Relaxed structures: Fm-3m Al(111) on Pm-3n Nb3Au(110)

11 cells of Al(111) on 2 of Nb3Au(110), with [2-31] along [1-10]; the film is strained by +4.1% and −2.4% in the plane and −0.3% along its normal. The learned potential PET-MAD placed the film on the substrate, for up to three pairs of terminations. DFT then relaxed up to 6 Å on each side of the interface, with the rest of the substrate held and the rest of the film rigid, and the same atoms of each slab alone.

The interface (Al66Au16Nb48), relaxed in r2SCAN+rVV10:
130
Lattice="0 7.3587 0 -10.4067 0 0 0 0 40.32" pbc="T T F"
Au -5.206 7.283 6.524
Au -0.003 7.283 6.524
Nb -7.805 6.588 7.325
Nb -2.602 6.588 7.325
Nb -10.399 4.441 7.366
Nb -5.196 4.441 7.366
Nb -9.109 1.841 8.294
Nb -6.503 1.847 8.292
Nb -3.906 1.841 8.294
Nb -1.3 1.847 8.292
Nb -7.804 4.619 8.908
Nb -2.601 4.619 8.908
Nb -5.205 6.332 9.087
Nb -0.002 6.332 9.087
Au -5.203 3.682 10.084
Au 0 3.682 10.084
Au -7.806 7.32 10.073
Au -2.603 7.32 10.073
Nb -5.205 0.894 10.924
Nb -0.002 0.894 10.924
Nb -7.807 2.794 10.892
Nb -2.604 2.794 10.892
Nb -9.106 5.519 11.868
Nb -6.504 5.519 11.868
Nb -3.902 5.519 11.868
Nb -1.301 5.519 11.868
Nb -7.805 0.92 12.788
Nb -2.602 0.92 12.788
Nb -5.203 2.76 12.788
Nb 0 2.76 12.788
Au -5.203 0 13.708
Au 0 0 13.708
Au -7.805 3.679 13.708
Au -2.602 3.679 13.708
Nb -5.203 4.599 14.627
Nb 0 4.599 14.627
Nb -7.805 6.439 14.627
Nb -2.602 6.439 14.627
Nb -9.101 1.845 15.524
Nb -6.502 1.826 15.544
Nb -3.903 1.844 15.54
Nb -1.309 1.855 15.541
Nb -7.756 4.581 16.511
Nb -2.649 4.587 16.524
Nb -5.183 6.452 16.478
Nb -0.035 6.462 16.471
Au -10.405 3.715 17.345
Au -2.606 0.032 17.402
Au -5.207 3.642 17.432
Au -7.814 7.33 17.36
Nb -10.374 0.947 18.248
Nb -5.238 0.866 18.343
Nb -7.846 2.712 18.27
Nb -2.561 2.804 18.355
Nb -9.12 5.527 19.204
Nb -1.301 5.535 19.244
Nb -6.477 5.573 19.234
Nb -3.912 5.556 19.296
Nb -2.651 0.992 20.148
Nb -5.164 2.692 20.146
Nb -0.053 2.828 20.135
Nb -7.786 0.824 20.191
Al -0.083 0.064 20.749
Au -7.736 3.693 20.889
Al -5.2 0.015 20.999
Au -2.622 3.809 21.176
Al -0.361 5.067 21.946
Al -5.031 4.701 21.992
Al -7.43 5.956 21.964
Al -2.743 6.419 22.033
Al -1.188 1.737 22.482
Al -3.869 1.888 22.516
Al -6.604 2.052 22.506
Al -8.919 0.489 22.727
Al -9.296 3.106 22.709
Al -3.207 4.814 24.409
Al -1.251 6.812 24.419
Al -6.006 5.47 24.483
Al -4.162 0.096 24.62
Al -0.459 4.183 24.645
Al -8.825 6.008 24.585
Al -5.12 2.805 24.73
Al -6.974 0.717 24.772
Al -9.922 1.533 24.817
Al -2.338 2.151 24.785
Al -7.83 3.422 24.787
Al -2.584 0.513 26.956
Al -5.423 1.182 26.956
Al -8.261 1.851 26.956
Al -0.692 2.52 26.956
Al -3.53 3.189 26.956
Al -6.369 3.858 26.956
Al -9.207 4.527 26.956
Al -1.638 5.196 26.956
Al -4.476 5.865 26.956
Al -7.315 6.534 26.956
Al -10.153 7.203 26.956
Al -8.576 0.29 29.245
Al -1.008 0.959 29.245
Al -3.846 1.628 29.245
Al -6.684 2.297 29.245
Al -9.522 2.966 29.245
Al -1.954 3.635 29.245
Al -4.792 4.304 29.245
Al -7.63 4.973 29.245
Al -0.062 5.642 29.245
Al -2.9 6.311 29.245
Al -5.738 6.98 29.245
Al -4.144 0.033 31.526
Al -6.982 0.702 31.526
Al -9.821 1.371 31.526
Al -2.252 2.04 31.526
Al -5.09 2.709 31.526
Al -7.929 3.378 31.526
Al -0.36 4.047 31.526
Al -3.198 4.716 31.526
Al -6.036 5.385 31.526
Al -8.875 6.054 31.526
Al -1.306 6.723 31.526
Al -2.558 0.466 33.835
Al -5.397 1.135 33.835
Al -8.235 1.804 33.835
Al -0.666 2.473 33.835
Al -3.505 3.142 33.835
Al -6.343 3.811 33.835
Al -9.181 4.48 33.835
Al -1.613 5.149 33.835
Al -4.451 5.818 33.835
Al -7.289 6.487 33.835
Al -10.127 7.156 33.835

The strained slab of Fm-3m Al(111) alone (Al66), relaxed in r2SCAN+rVV10:
66
Lattice="0 7.3587 0 -10.4067 0 0 0 0 25.6" pbc="T T F"
Al -8.598 0.457 7.067
Al -1.031 1.128 7.068
Al -3.869 1.796 7.068
Al -6.707 2.466 7.066
Al -9.544 3.133 7.069
Al -1.978 3.804 7.069
Al -4.814 4.472 7.068
Al -7.655 5.141 7.068
Al -0.086 5.811 7.069
Al -2.92 6.481 7.067
Al -5.759 7.146 7.075
Al -4.162 0.218 9.377
Al -6.999 0.886 9.376
Al -9.837 1.555 9.375
Al -2.27 2.224 9.376
Al -5.109 2.893 9.376
Al -7.947 3.561 9.375
Al -0.377 4.231 9.376
Al -3.215 4.901 9.376
Al -6.054 5.567 9.375
Al -8.891 6.238 9.374
Al -1.323 6.908 9.377
Al -2.572 0.628 11.655
Al -5.41 1.297 11.655
Al -8.248 1.966 11.655
Al -0.68 2.635 11.655
Al -3.518 3.304 11.655
Al -6.356 3.973 11.655
Al -9.194 4.642 11.655
Al -1.626 5.311 11.655
Al -4.464 5.98 11.655
Al -7.302 6.649 11.655
Al -10.14 7.318 11.655
Al -8.564 0.405 13.944
Al -0.995 1.074 13.944
Al -3.833 1.743 13.944
Al -6.671 2.412 13.944
Al -9.51 3.081 13.944
Al -1.941 3.75 13.944
Al -4.779 4.419 13.944
Al -7.617 5.088 13.944
Al -0.049 5.757 13.944
Al -2.887 6.426 13.944
Al -5.725 7.095 13.944
Al -4.132 0.148 16.225
Al -6.97 0.817 16.225
Al -9.808 1.486 16.225
Al -2.24 2.155 16.225
Al -5.078 2.824 16.225
Al -7.916 3.493 16.225
Al -0.347 4.162 16.225
Al -3.186 4.83 16.225
Al -6.024 5.499 16.225
Al -8.862 6.168 16.225
Al -1.294 6.837 16.225
Al -2.546 0.581 18.534
Al -5.384 1.25 18.534
Al -8.222 1.919 18.534
Al -0.654 2.588 18.534
Al -3.492 3.257 18.534
Al -6.33 3.926 18.534
Al -9.168 4.595 18.534
Al -1.6 5.264 18.534
Al -4.438 5.933 18.534
Al -7.276 6.602 18.534
Al -10.114 7.271 18.534

The interface (Al66Au16Nb48), relaxed in r2SCAN+rVV10:
130
Lattice="0 7.3587 0 -10.4067 0 0 0 0 40.32" pbc="T T F"
Nb -7.797 1.033 6.76
Nb -2.594 1.033 6.76
Nb -10.396 2.635 6.759
Nb -5.193 2.635 6.759
Au -7.8 3.74 7.423
Au -2.597 3.74 7.423
Au -10.402 7.292 7.425
Au -5.199 7.292 7.425
Nb -10.403 4.543 8.335
Nb -5.199 4.543 8.335
Nb -7.803 6.494 8.333
Nb -2.599 6.494 8.333
Nb -9.101 1.84 9.275
Nb -6.498 1.84 9.273
Nb -3.898 1.84 9.275
Nb -1.295 1.84 9.273
Nb -7.8 4.645 10.123
Nb -2.597 4.645 10.123
Nb -5.202 6.391 10.128
Nb 0.001 6.391 10.128
Au -7.804 0 11.086
Au -2.601 0 11.086
Au -10.403 3.677 11.087
Au -5.2 3.677 11.087
Nb -5.203 0.92 11.995
Nb 0 0.92 11.995
Nb -7.805 2.76 11.995
Nb -2.602 2.76 11.995
Nb -9.106 5.519 12.915
Nb -6.504 5.519 12.915
Nb -3.902 5.519 12.915
Nb -1.301 5.519 12.915
Nb -7.805 0.92 13.835
Nb -2.602 0.92 13.835
Nb -5.203 2.76 13.835
Nb 0 2.76 13.835
Au -5.203 0 14.754
Au 0 0 14.754
Au -7.805 3.679 14.754
Au -2.602 3.679 14.754
Nb -10.395 4.615 15.649
Nb -7.817 6.401 15.63
Nb -5.233 4.608 15.665
Nb -2.594 6.418 15.669
Nb -3.878 1.83 16.6
Nb -1.324 1.791 16.617
Nb -9.128 1.866 16.61
Nb -6.474 1.881 16.596
Nb -7.792 4.49 17.536
Nb -5.177 6.436 17.502
Nb -0.047 6.51 17.504
Nb -2.619 4.519 17.605
Au -7.8 0.063 18.269
Au -0.06 3.615 18.336
Au -2.629 0.052 18.42
Au -5.141 3.599 18.4
Nb -5.3 0.876 19.348
Nb -2.562 2.639 19.648
Nb -7.892 2.782 19.7
Nb -10.244 0.914 19.758
Nb -9.139 5.575 19.885
Nb -6.479 5.441 19.967
Nb -1.328 5.681 20.121
Nb -3.885 5.553 20.198
Al -0.114 3.458 20.935
Al -7.518 0.312 21.006
Al -5.342 3.082 21.023
Al -4.136 0.849 21.855
Al -1.455 1.399 22.013
Al -2.933 3.699 22.134
Al -7.957 4.516 22.125
Al -10.068 6.62 22.206
Al -9.024 1.918 22.279
Al -5.397 5.661 22.433
Al -2.461 6.255 22.496
Al -4.709 2.523 24.129
Al -1.759 3.154 24.441
Al -9.404 3.782 24.377
Al -8.415 6.488 24.4
Al -2.788 0.571 24.465
Al -10.354 1.094 24.488
Al -7.468 1.788 24.464
Al -6.577 4.461 24.517
Al -3.705 5.115 24.544
Al -5.58 7.238 24.494
Al -0.843 5.806 24.558
Al -1.174 0.088 26.738
Al -8.742 0.757 26.738
Al -5.904 1.426 26.738
Al -3.066 2.095 26.738
Al -0.228 2.764 26.738
Al -7.796 3.433 26.738
Al -4.958 4.102 26.738
Al -2.12 4.771 26.738
Al -9.688 5.44 26.738
Al -6.85 6.109 26.738
Al -4.012 6.778 26.738
Al -7.166 0.311 29.027
Al -4.327 0.98 29.027
Al -1.489 1.649 29.027
Al -9.058 2.318 29.027
Al -6.22 2.987 29.027
Al -3.381 3.656 29.027
Al -0.543 4.325 29.027
Al -8.112 4.994 29.027
Al -5.273 5.663 29.027
Al -2.435 6.332 29.027
Al -10.004 7.001 29.027
Al -2.734 0.569 31.307
Al -10.302 1.237 31.307
Al -7.464 1.906 31.307
Al -4.626 2.575 31.307
Al -1.788 3.244 31.307
Al -9.356 3.913 31.307
Al -6.518 4.582 31.307
Al -3.68 5.251 31.307
Al -0.842 5.92 31.307
Al -8.41 6.589 31.307
Al -5.572 7.258 31.307
Al -1.148 0.135 33.616
Al -8.716 0.804 33.616
Al -5.878 1.473 33.616
Al -3.04 2.142 33.616
Al -0.202 2.811 33.616
Al -7.77 3.48 33.616
Al -4.932 4.149 33.616
Al -2.094 4.818 33.616
Al -9.662 5.487 33.616
Al -6.824 6.156 33.616
Al -3.986 6.825 33.616

The interface (Al66Au16Nb48), relaxed in r2SCAN+rVV10:
130
Lattice="0 7.3587 0 -10.4067 0 0 0 0 40.32" pbc="T T F"
Nb -9.095 1.837 6.649
Nb -6.501 1.834 6.65
Nb -3.892 1.837 6.649
Nb -1.297 1.834 6.65
Nb -7.793 4.609 7.407
Nb -2.59 4.609 7.407
Nb -10.401 6.423 7.405
Nb -5.198 6.423 7.405
Au -10.396 3.734 8.144
Au -5.193 3.734 8.144
Au -7.801 7.295 8.148
Au -2.598 7.295 8.148
Nb -10.402 0.901 9.11
Nb -5.198 0.901 9.11
Nb -7.796 2.776 9.11
Nb -2.593 2.776 9.11
Nb -9.101 5.517 10.047
Nb -6.498 5.516 10.044
Nb -3.898 5.517 10.047
Nb -1.294 5.516 10.044
Nb -7.805 0.906 10.914
Nb -2.602 0.906 10.914
Nb -5.203 2.775 10.915
Nb 0.001 2.775 10.915
Au -5.203 0 11.87
Au 0 0 11.87
Au -7.805 3.679 11.87
Au -2.602 3.679 11.87
Nb -5.203 4.599 12.79
Nb 0 4.599 12.79
Nb -7.805 6.439 12.79
Nb -2.602 6.439 12.79
Nb -9.106 1.84 13.71
Nb -6.504 1.84 13.71
Nb -3.902 1.84 13.71
Nb -1.301 1.84 13.71
Nb -7.805 4.599 14.63
Nb -2.602 4.599 14.63
Nb -5.203 6.439 14.63
Nb 0 6.439 14.63
Au -10.386 3.693 15.526
Au -5.201 3.698 15.535
Au -2.613 7.343 15.512
Au -7.803 7.33 15.554
Nb -2.603 2.756 16.449
Nb -5.204 0.935 16.458
Nb -0.01 0.934 16.46
Nb -7.807 2.758 16.491
Nb -1.32 5.49 17.382
Nb -9.114 5.502 17.516
Nb -6.514 5.458 17.486
Nb -3.92 5.524 17.459
Nb -7.834 0.884 18.237
Nb -2.605 0.897 18.177
Nb -5.214 2.836 18.298
Nb -0.014 2.837 18.265
Au -5.242 0.025 19.214
Au -0.08 0.053 19.237
Au -2.601 3.588 19.22
Au -7.793 3.58 19.283
Nb -2.625 6.354 20.006
Nb -7.888 6.299 20.109
Nb -0.037 4.654 20.252
Nb -5.202 4.699 20.387
Al -3.642 1.676 20.634
Al -9.211 1.753 20.643
Al -6.505 1.666 20.731
Al -2.545 4.323 21.809
Al -1.067 0.275 21.901
Al -7.711 3.909 21.921
Al -3.945 6.778 22.289
Al -0.284 2.958 22.389
Al -9.409 5.971 22.408
Al -6.59 6.452 22.398
Al -4.886 3.02 22.527
Al -4.294 1.26 24.512
Al -1.483 1.887 24.514
Al -8.96 2.617 24.48
Al -3.265 3.955 24.539
Al -0.473 4.616 24.546
Al -2.362 6.603 24.528
Al -9.982 7.324 24.55
Al -7.134 0.585 24.599
Al -8.04 5.274 24.599
Al -5.199 5.927 24.608
Al -6.247 3.249 24.673
Al -5.529 0.185 26.846
Al -2.691 0.854 26.846
Al -10.26 1.523 26.846
Al -7.422 2.192 26.846
Al -4.583 2.861 26.846
Al -1.745 3.53 26.846
Al -9.314 4.199 26.846
Al -6.476 4.868 26.846
Al -3.637 5.537 26.846
Al -0.799 6.206 26.846
Al -8.368 6.875 26.846
Al -1.115 0.408 29.135
Al -8.683 1.077 29.135
Al -5.845 1.746 29.135
Al -3.007 2.415 29.135
Al -0.168 3.084 29.135
Al -7.737 3.753 29.135
Al -4.899 4.422 29.135
Al -2.061 5.091 29.135
Al -9.629 5.76 29.135
Al -6.791 6.429 29.135
Al -3.953 7.098 29.135
Al -7.089 0.665 31.416
Al -4.251 1.334 31.416
Al -1.413 2.003 31.416
Al -8.982 2.672 31.416
Al -6.143 3.341 31.416
Al -3.305 4.01 31.416
Al -0.467 4.679 31.416
Al -8.035 5.348 31.416
Al -5.197 6.017 31.416
Al -2.359 6.686 31.416
Al -9.928 7.355 31.416
Al -5.504 0.232 33.725
Al -2.665 0.901 33.725
Al -10.234 1.57 33.725
Al -7.396 2.239 33.725
Al -4.558 2.908 33.725
Al -1.719 3.576 33.725
Al -9.288 4.245 33.725
Al -6.45 4.915 33.725
Al -3.611 5.583 33.725
Al -0.773 6.252 33.725
Al -8.342 6.921 33.725
